Relaxed structures: P63/mmc Sm(0001) on Ibam SiS2(100)

9 cells of Sm(0001) on 2 of SiS2(100), with [2-1-10] along [01-1]; the film is strained by +1.4% and +0.6% in the plane and −0.6% along its normal. The learned potential PET-MAD placed the film on the substrate, for up to three pairs of terminations. DFT then relaxed up to 6 Å on each side of the interface, with the rest of the substrate held and the rest of the film rigid, and the same atoms of each slab alone.

The interface (S56Si28Sm36), relaxed in r2SCAN+rVV10:
120
Lattice="5.5245 9.4937 0 -5.5245 9.4937 0 0 0 43.2" pbc="T T F"
S -2.745 8.351 6.943
S 2.779 8.351 6.943
S 0.016 1.127 6.952
S 0.016 10.62 6.952
Si -4.126 9.482 8.111
Si -1.364 9.481 8.111
Si 1.398 9.482 8.111
Si 4.161 9.481 8.111
S 0.018 8.331 9.258
S -2.745 10.623 9.265
S 2.78 10.623 9.265
S 0.018 17.824 9.258
S 0.009 3.622 9.807
S -2.753 5.869 9.814
S 2.771 5.869 9.814
S 0.009 13.116 9.807
Si -1.373 4.742 10.984
Si 1.39 4.743 10.984
Si -1.373 14.235 10.984
Si 1.39 14.236 10.984
S -2.753 13.1 12.144
S 2.772 13.1 12.144
S 0.009 5.869 12.153
S 0.009 15.363 12.153
S 0 1.128 12.613
S -2.762 8.365 12.613
S 2.762 8.365 12.613
S 0 10.622 12.613
Si -4.143 9.494 13.78
Si -1.381 9.494 13.78
Si 1.381 9.494 13.78
Si 4.143 9.494 13.78
S 0 8.365 14.947
S -2.762 10.622 14.947
S 2.762 10.622 14.947
S 0 17.859 14.947
S 0 3.619 15.402
S -2.762 5.875 15.402
S 2.762 5.875 15.402
S 0 13.112 15.402
Si -1.381 4.747 16.57
Si 1.381 4.747 16.57
Si -1.381 14.24 16.57
Si 1.381 14.241 16.57
S 0 5.875 17.737
S -2.762 13.112 17.737
S 2.762 13.112 17.737
S 0 15.369 17.737
S 0 1.128 18.192
S -2.762 8.365 18.192
S 2.762 8.365 18.192
S 0 10.622 18.192
Si -4.143 9.494 19.36
Si -1.381 9.494 19.36
Si 1.381 9.494 19.36
Si 4.143 9.494 19.36
S 0 8.365 20.527
S -2.762 10.622 20.527
S 2.762 10.622 20.527
S 0 17.859 20.527
S -2.732 5.706 21.01
S 2.633 5.733 21.13
S -0.089 13.026 21.135
S -0.011 3.333 21.304
Si 1.331 14.207 22.204
Si -1.44 4.581 22.292
Si -1.415 14.23 22.295
Si 1.329 4.601 22.386
S -0.001 15.453 23.311
S -0.097 5.759 23.446
S -1.516 9.28 23.465
S 2.615 13.084 23.472
S -2.711 13.163 23.63
S 2.009 9.406 23.721
S -4.741 10.026 23.939
Si 0.155 9.443 24.73
Si -3.012 9.367 25.025
S 0.072 11.375 25.75
S -3.36 7.363 25.847
Si 2.695 9.462 25.767
Si 0.855 1.489 25.873
S 3.997 7.688 25.878
S 3.93 11.39 25.914
S 0.135 7.672 26.006
Sm -2.013 12.393 27.207
Sm 2.031 12.562 27.538
Sm 2.122 6.485 27.588
Sm 0.221 15.843 27.552
Sm -1.576 6.328 27.693
Sm 0.076 3.064 27.988
Sm -3.457 9.345 28.008
Sm 0.373 9.566 28.001
Sm 4.108 9.514 28.15
Sm -1.602 14.665 30.404
Sm 2.131 14.727 30.515
Sm 0.304 5.289 30.661
Sm -3.451 11.573 30.668
Sm 3.841 11.631 30.75
Sm 0.211 11.656 30.671
Sm -1.56 8.37 30.753
Sm 2.121 8.357 30.773
Sm 0.277 17.809 30.772
Sm 0.238 3.101 33.627
Sm -1.604 6.266 33.627
Sm 2.079 6.266 33.627
Sm -3.445 9.431 33.627
Sm 0.238 9.431 33.627
Sm 3.921 9.431 33.627
Sm -1.604 12.595 33.627
Sm 2.079 12.595 33.627
Sm 0.238 15.76 33.627
Sm 0.238 0.974 36.389
Sm -1.603 4.138 36.389
Sm 2.08 4.138 36.389
Sm -3.445 7.303 36.389
Sm 0.238 7.303 36.389
Sm 3.921 7.303 36.389
Sm -1.603 10.467 36.389
Sm 2.08 10.467 36.389
Sm 0.238 13.632 36.389

The strained slab of P63/mmc Sm(0001) alone (Sm36), relaxed in r2SCAN+rVV10:
36
Lattice="5.5245 9.4937 0 -5.5245 9.4937 0 0 0 21.6" pbc="T T F"
Sm 0.255 3.027 6.486
Sm -1.586 6.192 6.486
Sm 2.096 6.192 6.486
Sm -3.428 9.356 6.488
Sm 0.254 9.356 6.488
Sm 3.937 9.356 6.487
Sm -1.587 12.522 6.484
Sm 2.097 12.521 6.485
Sm 0.255 15.686 6.486
Sm 0.255 5.191 9.262
Sm -1.586 8.355 9.264
Sm 2.097 8.356 9.263
Sm -3.427 11.521 9.262
Sm 0.255 11.521 9.262
Sm 3.939 11.521 9.262
Sm -1.586 14.685 9.262
Sm 2.097 14.685 9.262
Sm 0.255 17.85 9.263
Sm 0.263 3.102 12.237
Sm -1.578 6.267 12.237
Sm 2.105 6.267 12.237
Sm -3.42 9.431 12.237
Sm 0.263 9.431 12.237
Sm 3.946 9.431 12.237
Sm -1.578 12.596 12.237
Sm 2.105 12.596 12.237
Sm 0.263 15.76 12.237
Sm 0.264 0.974 15
Sm -1.578 4.139 15
Sm 2.105 4.139 15
Sm -3.42 7.303 15
Sm 0.264 7.303 15
Sm 3.946 7.303 15
Sm -1.578 10.468 15
Sm 2.105 10.468 15
Sm 0.264 13.633 15
